Relaxed surfaces of Y6UO12 (R-3)

Miller indices refer to the conventional cell with roughly a = 9.9 Å, c = 9.4 Å. A slab's termination, or an adsorbate's site, needn't be the most stable one. Unless it was free, the lattice is the bulk crystal's, which may come from another functional.

A (0001) slab with CH3 added as an adsorbate (CH3O36U3Y18, net moment 1 μB), relaxed in r2SCAN with the first 19 atoms held:
61
Lattice="9.9452 0 0 4.9726 8.6128 0 0 0 23.7864" pbc="T T F"
O 1.838 0.438 6.621
O 8.641 1.381 6.623
O 4.424 6.8 6.622
O 11.152 4.159 6.97
O 7.968 5.484 6.973
O 10.704 7.584 6.969
Y 9.057 3.597 7.357
Y 12.239 6.051 7.356
Y 8.522 7.583 7.359
U 9.941 0.002 7.47
Y 6.48 0.949 7.792
Y 2.547 2.525 7.792
Y 5.875 5.145 7.791
O 4.211 1.043 8.087
O 6.926 3.134 8.084
O 3.76 4.446 8.088
O 10.484 1.71 8.622
O 6.177 7.288 8.62
O 13.163 8.233 8.623
O 9.251 4.019 9.591
O 11.786 6.015 9.591
O 8.792 7.221 9.581
O 6.252 1.202 10.017
O 2.88 2.593 10.016
O 5.769 4.818 10.016
Y 4.125 0.731 10.373
Y 7.253 3.207 10.367
Y 3.531 4.671 10.369
U 9.939 5.761 10.629
Y 10.78 2.167 10.871
Y 6.401 6.805 10.866
Y 12.629 8.264 10.872
O 2.075 0.277 11.3
O 8.664 1.654 11.287
O 4.153 6.645 11.315
O 11.087 4.288 11.72
O 8.104 5.529 11.72
O 10.619 7.516 11.719
O 4.354 1.278 12.746
O 6.753 3.249 12.661
O 3.788 4.149 12.751
O 10.707 1.846 13.241
O 6.146 7.039 13.252
O 12.96 8.357 13.254
Y 2.332 0.3 13.473
Y 8.452 1.91 13.474
Y 4.039 6.376 13.494
U 5.031 2.899 13.82
Y 11.272 3.951 13.9
Y 7.661 5.451 13.898
Y 10.813 7.887 13.901
O 11.895 6.013 14.337
O 8.716 7.358 14.342
O 9.154 3.906 14.354
O 6.252 1.529 14.686
O 5.562 4.634 14.715
O 2.967 2.454 14.971
C 3.141 2.369 16.379
H 2.946 1.354 16.739
H 4.166 2.628 16.678
H 2.471 3.057 16.906

A (0001) slab with CH3 added as an adsorbate (CH3O36U3Y18, net moment 1 μB), relaxed in r2SCAN with the first 19 atoms held:
61
Lattice="9.9452 0 0 4.9726 8.6128 0 0 0 23.7864" pbc="T T F"
O 1.838 0.438 6.621
O 8.641 1.381 6.623
O 4.424 6.8 6.622
O 11.152 4.159 6.97
O 7.968 5.484 6.973
O 10.704 7.584 6.969
Y 9.057 3.597 7.357
Y 12.239 6.051 7.356
Y 8.522 7.583 7.359
U 9.941 0.002 7.47
Y 6.48 0.949 7.792
Y 2.547 2.525 7.792
Y 5.875 5.145 7.791
O 4.211 1.043 8.087
O 6.926 3.134 8.084
O 3.76 4.446 8.088
O 10.484 1.71 8.622
O 6.177 7.288 8.62
O 13.163 8.233 8.623
O 9.238 4.001 9.595
O 11.798 6.013 9.595
O 8.769 7.221 9.594
O 6.252 1.194 10.014
O 2.872 2.6 10.015
O 5.783 4.822 10.018
Y 4.119 0.735 10.378
Y 7.244 3.2 10.373
Y 3.547 4.677 10.369
U 9.934 5.748 10.628
Y 10.763 2.159 10.865
Y 6.42 6.833 10.859
Y 12.618 8.227 10.854
O 2.072 0.309 11.32
O 8.649 1.634 11.298
O 4.184 6.658 11.301
O 11.047 4.259 11.732
O 8.092 5.508 11.741
O 10.636 7.463 11.717
O 4.439 1.192 12.698
O 6.775 3.252 12.725
O 3.744 4.19 12.72
O 12.958 8.328 13.23
O 10.666 1.868 13.292
O 6.159 7.085 13.252
Y 2.406 0.379 13.508
Y 8.428 1.813 13.465
Y 4.066 6.359 13.493
U 5.015 2.862 13.839
Y 11.562 3.898 13.841
Y 7.563 5.519 13.869
Y 10.809 7.875 13.902
O 11.908 5.987 14.342
O 8.71 7.333 14.343
O 9.182 3.916 14.595
O 6.303 1.47 14.687
O 3.17 2.439 14.702
O 5.533 4.689 14.684
C 9.241 4.022 16.01
H 10.266 3.912 16.398
H 8.899 5.007 16.365
H 8.625 3.26 16.502
